Relaxed surfaces of AcAlN2 (P21/c)

Miller indices refer to the conventional cell with roughly a = 6.2 Å, b = 7.6 Å, c = 5.9 Å, beta = 113.0°. A slab's termination, or an adsorbate's site, needn't be the most stable one. Unless it was free, the lattice is the bulk crystal's, which may come from another functional.

A (100) slab (8 Ac, 8 Al and 16 N atoms), relaxed in r2SCAN:
32
Lattice="5.9572 0 0 0 7.6352 0 0 0 24.9703" pbc="T T F"
Ac 3.515 4.419 8.015
Ac 0.536 7.033 8.015
N 1.083 4.5 8.389
N 4.062 6.953 8.389
N 1.704 1.357 8.86
N 4.682 2.46 8.86
Al 3.524 1.025 9.063
Al 0.546 2.793 9.063
Al 1.285 4.906 10.26
Al 4.264 6.547 10.26
N 3.138 5.099 10.575
N 0.159 6.354 10.575
N 3.731 0.545 11.038
N 0.752 3.272 11.038
Ac 1.288 0.729 11.515
Ac 4.267 3.088 11.515
Ac 1.323 4.547 13.455
Ac 4.301 6.906 13.455
N 4.837 4.363 13.933
N 1.859 7.09 13.933
N 5.431 1.282 14.396
N 2.452 2.536 14.396
Al 1.326 1.088 14.71
Al 4.305 2.73 14.71
Al 5.044 4.843 15.908
Al 2.066 6.61 15.908
N 0.908 5.175 16.11
N 3.886 6.278 16.11
N 1.528 0.682 16.581
N 4.506 3.135 16.581
Ac 5.054 0.602 16.955
Ac 2.075 3.216 16.955
